Crystal record: LiCu4PSb2 (P4/mmm)

LiCu4PSb2 was modelled from LiCu4PAs2 (P4/mmm; itself a randomly generated crystal) by replacing As by Sb.

We optimised the atoms and lattice with plane-wave PBEsol in VASP, keeping the symmetry. For comparison we relaxed it with the machine-learned potential PET-MAD-S 1.6.

Computing times, on virtual CPUs of a shared server
Method | k-points | One run
PBEsol (VASP) | 9×9×4 | 3.5 min on 1 CPU
PET-MAD-S 1.6 | n/a | under 1 s on 1 CPU
One run is the wall time to compute the 8-atom cell from scratch, at fixed geometry with those k-points, plus any analysis of its bands, orbitals and charges, which differs between methods.

A machine-learned potential finds that this structure, once disturbed, distorts and gains at least 88 meV per atom. The density of states is a broadened average over interpolated bands, and can be 20% or more from the value at the Fermi level itself. The formation energy's elemental references include orthorhombic P.

The crystal is tetragonal (P4/mmm). Its primitive cell in JSON:
{"lattice_angstrom": [[3.6687, 0.0, 0.0], [0.0, 3.6687, 0.0], [0.0, 0.0, 11.9097]], "species": ["Li", "P", "Cu", "Cu", "Cu", "Cu", "Sb", "Sb"], "fractional": [[0.5, 0.5, 0.5], [0.0, 0.0, 0.0], [0.0, 0.5, 0.1173], [0.5, 0.0, 0.1173], [0.0, 0.5, 0.8827], [0.5, 0.0, 0.8827], [0.5, 0.5, 0.2768], [0.5, 0.5, 0.7232]]}

At 0 K, PET-MAD-S 1.6 finds it unstable, with imaginary vibration at the zone centre (down to 101i cm⁻¹).

Property | Method and value
Formation energy (eV/atom) | PBEsol gives −0.009, PET-MAD-S 1.6 gives −0.031
Volume per atom (Å³) | PBEsol gives 20.04, PET-MAD-S 1.6 gives 20.59
Density of states at E_F (states/eV per atom) | PBEsol gives 0.41

It has no band gap in PBEsol, and the states at the Fermi level are mainly Cu d and Sb p.